Relaxed structures from a DFT study of these cases:
- In on Co's site in CoSi (P213)
- In on Si's site in CoSi (P213)

They can include metastable forms and reference structures, such as a clean host or a free molecule. Learned potentials proposed many of the starting structures, and made any amorphous part.

A periodic cell (Co107InSi108), relaxed in r2SCAN:
216
Lattice="13.1487 0 0 0 13.1487 0 0 0 13.1487" pbc="T T T"
Co 5.069 0.641 0.617
Co 9.368 0.65 0.621
Co 5.034 5.035 0.641
Co 9.407 5.023 0.636
Co 0.617 5.069 0.641
Co 5.03 9.401 0.636
Co 9.398 9.399 0.639
In 0.678 0.678 0.678
Si 5.911 2.896 0.681
Si 10.269 2.886 0.663
Si 1.632 3.117 0.684
Si 1.51 7.259 0.688
Si 5.9 7.262 0.684
Si 10.27 7.257 0.683
Co 0.621 9.368 0.65
Si 1.559 11.422 0.725
Si 5.899 11.632 0.68
Si 10.245 11.636 0.672
Si 7.259 0.688 1.51
Co 8.129 2.838 1.55
Si 2.905 5.114 1.539
Si 7.266 5.074 1.506
Si 11.633 5.075 1.504
Si 2.904 9.414 1.515
Si 7.259 9.447 1.506
Si 11.628 9.443 1.511
Co 12.506 11.627 1.521
Si 3.117 0.684 1.632
Si 11.422 0.725 1.559
Co 12.564 2.788 1.565
Co 3.778 2.874 1.555
Co 3.755 7.223 1.553
Co 8.129 7.214 1.552
Co 12.502 7.214 1.558
Co 3.759 11.579 1.557
Co 8.116 11.593 1.551
Co 10.327 3.738 2.817
Co 5.945 3.754 2.839
Co 1.55 8.129 2.838
Co 5.937 8.126 2.834
Co 10.314 8.122 2.833
Co 5.934 12.513 2.831
Co 1.565 12.564 2.788
Si 5.114 1.539 2.905
Si 9.414 1.515 2.904
Co 1.555 3.778 2.874
Si 0.681 5.911 2.896
Si 5.081 5.9 2.885
Si 9.449 5.888 2.876
Si 0.663 10.269 2.886
Si 5.076 10.267 2.88
Si 9.44 10.26 2.876
Co 10.283 12.48 2.855
Si 0.684 1.632 3.117
Si 3.714 3.714 3.714
Si 8.084 3.706 3.701
Si 12.443 3.73 3.714
Co 7.219 5.936 3.746
Co 11.591 5.938 3.743
Si 3.701 8.084 3.706
Si 8.08 8.078 3.699
Si 12.457 8.082 3.701
Co 2.817 10.327 3.738
Co 7.21 10.313 3.746
Co 11.595 10.322 3.734
Si 3.714 12.443 3.73
Si 8.07 12.455 3.707
Si 12.46 12.472 3.688
Co 2.874 1.555 3.778
Co 7.223 1.553 3.755
Co 11.579 1.557 3.759
Co 2.839 5.945 3.754
Co 5.035 0.641 5.034
Co 9.401 0.636 5.03
Co 0.641 5.034 5.035
Co 5.03 5.03 5.03
Co 9.407 5.022 5.021
Co 0.636 9.407 5.023
Co 5.021 9.407 5.022
Co 9.404 9.402 5.021
Co 0.641 0.617 5.069
Si 1.539 2.905 5.114
Si 5.9 2.885 5.081
Si 10.267 2.88 5.076
Si 1.506 7.266 5.074
Si 5.893 7.263 5.071
Si 10.269 7.259 5.069
Si 1.504 11.633 5.075
Si 5.893 11.639 5.075
Si 10.266 11.633 5.075
Si 2.896 0.681 5.911
Si 7.262 0.684 5.9
Si 11.632 0.68 5.899
Co 3.754 2.839 5.945
Co 8.126 2.834 5.937
Co 12.513 2.831 5.934
Si 2.885 5.081 5.9
Si 7.263 5.071 5.893
Si 11.639 5.075 5.893
Co 3.746 7.219 5.936
Co 8.126 7.214 5.934
Co 12.507 7.217 5.932
Si 2.876 9.449 5.888
Si 7.259 9.448 5.89
Si 11.638 9.448 5.885
Co 3.743 11.591 5.938
Co 8.122 11.593 5.937
Co 12.504 11.591 5.928
Co 5.936 3.746 7.219
Co 10.313 3.746 7.21
Co 1.553 3.755 7.223
Co 1.552 8.129 7.214
Co 5.934 8.126 7.214
Co 10.315 8.125 7.211
Co 1.558 12.502 7.214
Co 5.932 12.507 7.217
Co 10.308 12.504 7.211
Si 0.688 1.51 7.259
Si 5.074 1.506 7.266
Si 9.447 1.506 7.259
Si 0.684 5.9 7.262
Si 5.071 5.893 7.263
Si 9.448 5.89 7.259
Si 0.683 10.27 7.257
Si 5.069 10.269 7.259
Si 9.444 10.265 7.255
Co 2.838 1.55 8.129
Co 7.214 1.552 8.129
Co 11.593 1.551 8.116
Si 3.706 3.701 8.084
Si 8.078 3.699 8.08
Si 12.455 3.707 8.07
Co 2.834 5.937 8.126
Co 7.214 5.934 8.126
Co 11.593 5.937 8.122
Si 3.699 8.08 8.078
Si 8.078 8.078 8.078
Si 12.46 8.079 8.074
Co 2.833 10.314 8.122
Co 7.211 10.315 8.125
Co 11.591 10.31 8.116
Si 3.701 12.457 8.082
Si 8.074 12.46 8.079
Si 12.455 12.454 8.063
Co 0.65 0.621 9.368
Co 5.023 0.636 9.407
Co 9.399 0.639 9.398
Si 1.515 2.904 9.414
Si 5.888 2.876 9.449
Si 10.26 2.876 9.44
Co 0.636 5.03 9.401
Co 5.022 5.021 9.407
Co 9.402 5.021 9.404
Si 1.506 7.259 9.447
Si 5.89 7.259 9.448
Si 10.265 7.255 9.444
Co 0.639 9.398 9.399
Co 5.021 9.404 9.402
Co 9.4 9.4 9.4
Si 1.511 11.628 9.443
Si 5.885 11.638 9.448
Si 10.255 11.632 9.431
Si 11.636 0.672 10.245
Si 2.886 0.663 10.269
Si 7.257 0.683 10.27
Co 3.738 2.817 10.327
Co 8.122 2.833 10.314
Co 12.48 2.855 10.283
Si 2.88 5.076 10.267
Si 7.259 5.069 10.269
Si 11.633 5.075 10.266
Co 3.746 7.21 10.313
Co 8.125 7.211 10.315
Co 12.504 7.211 10.308
Si 2.876 9.44 10.26
Si 7.255 9.444 10.265
Si 11.632 9.431 10.255
Co 3.734 11.595 10.322
Co 8.116 11.591 10.31
Co 12.507 11.568 10.279
Si 0.725 1.559 11.422
Si 5.075 1.504 11.633
Si 9.443 1.511 11.628
Co 5.938 3.743 11.591
Co 10.322 3.734 11.595
Co 1.557 3.759 11.579
Si 0.68 5.899 11.632
Si 5.075 5.893 11.639
Si 9.448 5.885 11.638
Co 1.551 8.116 11.593
Co 5.937 8.122 11.593
Co 10.31 8.116 11.591
Si 0.672 10.245 11.636
Si 5.075 10.266 11.633
Si 9.431 10.255 11.632
Co 1.521 12.506 11.627
Co 5.928 12.504 11.591
Co 10.279 12.507 11.568
Si 3.73 3.714 12.443
Si 12.365 12.365 12.365
Co 11.627 1.521 12.506
Co 7.214 1.558 12.502
Si 8.082 3.701 12.457
Si 12.472 3.688 12.46
Co 2.831 5.934 12.513
Co 7.217 5.932 12.507
Co 11.591 5.928 12.504
Si 3.707 8.07 12.455
Si 8.079 8.074 12.46
Si 12.454 8.063 12.455
Co 2.855 10.283 12.48
Co 7.211 10.308 12.504
Co 11.568 10.279 12.507
Si 3.688 12.46 12.472
Si 8.063 12.455 12.454
Co 2.788 1.565 12.564

A periodic cell (Co108InSi107), relaxed in r2SCAN:
216
Lattice="13.1487 0 0 0 13.1487 0 0 0 13.1487" pbc="T T T"
Co 0.624 0.624 0.624
Co 5.029 0.617 0.616
Co 9.402 0.633 0.632
Co 0.616 5.029 0.617
Co 5.018 5.024 0.643
Co 9.41 5.026 0.634
Co 0.632 9.402 0.633
Co 5.022 9.401 0.638
Co 9.404 9.405 0.637
Si 1.487 2.866 0.657
Si 5.9 2.877 0.674
Si 10.272 2.877 0.677
Si 1.499 7.26 0.683
Si 5.889 7.259 0.687
Si 10.274 7.262 0.684
Si 1.498 11.633 0.677
Si 5.891 11.635 0.684
Si 10.269 11.64 0.683
Co 3.741 2.764 1.416
Si 2.866 0.657 1.487
Si 7.26 0.683 1.499
Si 11.633 0.677 1.498
Co 8.146 2.815 1.543
Co 12.485 2.815 1.527
Si 2.842 5.066 1.479
Si 7.282 5.085 1.495
Si 11.639 5.069 1.503
Si 2.877 9.45 1.503
Si 7.263 9.454 1.505
Si 11.64 9.451 1.504
Co 3.744 11.585 1.548
Co 12.502 11.59 1.547
Co 3.743 7.208 1.559
Co 8.134 7.222 1.553
Co 12.503 7.216 1.551
Co 8.128 11.594 1.553
Si 5.066 1.479 2.842
Co 1.416 3.741 2.764
Co 10.319 3.748 2.829
Co 6.049 3.759 2.791
Co 1.543 8.146 2.815
Co 5.946 8.139 2.83
Co 10.32 8.132 2.83
Co 1.527 12.485 2.815
Co 5.94 12.502 2.827
Co 10.313 12.509 2.828
Si 0.657 1.487 2.866
Si 9.45 1.503 2.877
Si 0.674 5.9 2.877
Si 5.106 5.917 2.89
Si 9.456 5.894 2.879
Si 0.677 10.272 2.877
Si 5.072 10.275 2.876
Si 9.45 10.274 2.877
Co 2.764 1.416 3.741
Co 11.585 1.548 3.744
Co 7.208 1.559 3.743
In 3.689 3.689 3.689
Si 8.108 3.695 3.704
Si 12.447 3.696 3.696
Co 11.593 5.942 3.748
Si 3.704 8.108 3.695
Si 8.089 8.09 3.699
Si 12.461 8.085 3.697
Co 2.829 10.319 3.748
Co 7.215 10.323 3.748
Co 11.59 10.318 3.746
Si 3.696 12.447 3.696
Si 8.079 12.467 3.697
Si 12.452 12.457 3.694
Co 2.791 6.049 3.759
Co 7.24 5.955 3.755
Co 0.617 0.616 5.029
Co 5.024 0.643 5.018
Co 9.401 0.638 5.022
Co 0.643 5.018 5.024
Co 9.413 5.024 5.03
Co 0.634 9.41 5.026
Co 5.03 9.413 5.024
Co 9.407 9.409 5.024
Si 1.479 2.842 5.066
Si 5.917 2.89 5.106
Si 10.275 2.876 5.072
Co 5.101 5.101 5.101
Si 1.495 7.282 5.085
Si 5.909 7.283 5.083
Si 10.277 7.266 5.071
Si 1.503 11.639 5.069
Si 5.89 11.649 5.069
Si 10.269 11.644 5.069
Si 2.877 0.674 5.9
Si 7.259 0.687 5.889
Si 11.635 0.684 5.891
Co 8.139 2.83 5.946
Co 12.502 2.827 5.94
Si 2.89 5.106 5.917
Si 7.283 5.083 5.909
Si 11.649 5.069 5.89
Co 8.143 7.227 5.945
Co 12.509 7.216 5.94
Si 2.879 9.456 5.894
Si 7.266 9.459 5.894
Si 11.641 9.454 5.891
Co 3.748 11.593 5.942
Co 8.129 11.6 5.938
Co 12.505 11.594 5.939
Co 3.759 2.791 6.049
Co 3.755 7.24 5.955
Co 1.559 3.743 7.208
Co 10.323 3.748 7.215
Co 5.955 3.755 7.24
Co 1.553 8.134 7.222
Co 5.945 8.143 7.227
Co 10.323 8.133 7.217
Co 1.551 12.503 7.216
Co 5.94 12.509 7.216
Co 10.317 12.51 7.215
Si 0.683 1.499 7.26
Si 5.085 1.495 7.282
Si 9.454 1.505 7.263
Si 0.687 5.889 7.259
Si 5.083 5.909 7.283
Si 9.459 5.894 7.266
Si 0.684 10.274 7.262
Si 5.071 10.277 7.266
Si 9.452 10.275 7.262
Co 2.815 1.543 8.146
Co 7.222 1.553 8.134
Co 11.594 1.553 8.128
Si 3.695 3.704 8.108
Si 8.09 3.699 8.089
Si 12.467 3.697 8.079
Co 2.83 5.946 8.139
Co 7.227 5.945 8.143
Co 11.6 5.938 8.129
Si 3.699 8.089 8.09
Si 8.087 8.087 8.087
Si 12.464 8.082 8.083
Co 2.83 10.32 8.132
Co 7.217 10.323 8.133
Co 11.595 10.319 8.129
Si 3.697 12.461 8.085
Si 8.083 12.464 8.082
Si 12.46 12.462 8.08
Co 0.633 0.632 9.402
Co 5.026 0.634 9.41
Co 9.405 0.637 9.404
Si 10.274 2.877 9.45
Co 0.638 5.022 9.401
Co 5.024 5.03 9.413
Co 9.409 5.024 9.407
Co 0.637 9.404 9.405
Co 5.024 9.407 9.409
Co 9.406 9.406 9.406
Si 1.503 2.877 9.45
Si 5.894 2.879 9.456
Si 1.505 7.263 9.454
Si 5.894 7.266 9.459
Si 10.275 7.262 9.452
Si 1.504 11.64 9.451
Si 5.891 11.641 9.454
Si 10.272 11.642 9.451
Si 2.877 0.677 10.272
Si 7.262 0.684 10.274
Si 11.64 0.683 10.269
Co 3.748 2.829 10.319
Co 8.132 2.83 10.32
Co 12.509 2.828 10.313
Si 2.876 5.072 10.275
Si 7.266 5.071 10.277
Si 11.644 5.069 10.269
Co 3.748 7.215 10.323
Co 8.133 7.217 10.323
Co 12.51 7.215 10.317
Si 2.877 9.45 10.274
Si 7.262 9.452 10.275
Si 11.642 9.451 10.272
Co 3.746 11.59 10.318
Co 8.129 11.595 10.319
Co 12.508 11.593 10.316
Si 0.677 1.498 11.633
Si 5.069 1.503 11.639
Si 9.451 1.504 11.64
Co 1.548 3.744 11.585
Co 5.942 3.748 11.593
Co 10.318 3.746 11.59
Si 0.684 5.891 11.635
Si 5.069 5.89 11.649
Si 9.454 5.891 11.641
Co 1.553 8.128 11.594
Co 5.938 8.129 11.6
Co 10.319 8.129 11.595
Si 0.683 10.269 11.64
Si 5.069 10.269 11.644
Si 9.451 10.272 11.642
Co 1.547 12.502 11.59
Co 5.939 12.505 11.594
Co 10.316 12.508 11.593
Si 3.696 3.696 12.447
Co 2.815 1.527 12.485
Co 11.59 1.547 12.502
Co 7.216 1.551 12.503
Si 8.085 3.697 12.461
Si 12.457 3.694 12.452
Co 2.827 5.94 12.502
Co 7.216 5.94 12.509
Co 11.594 5.939 12.505
Si 3.697 8.079 12.467
Si 8.082 8.083 12.464
Si 12.462 8.08 12.46
Co 2.828 10.313 12.509
Co 7.215 10.317 12.51
Co 11.593 10.316 12.508
Si 3.694 12.452 12.457
Si 8.08 12.46 12.462
Si 12.456 12.456 12.456
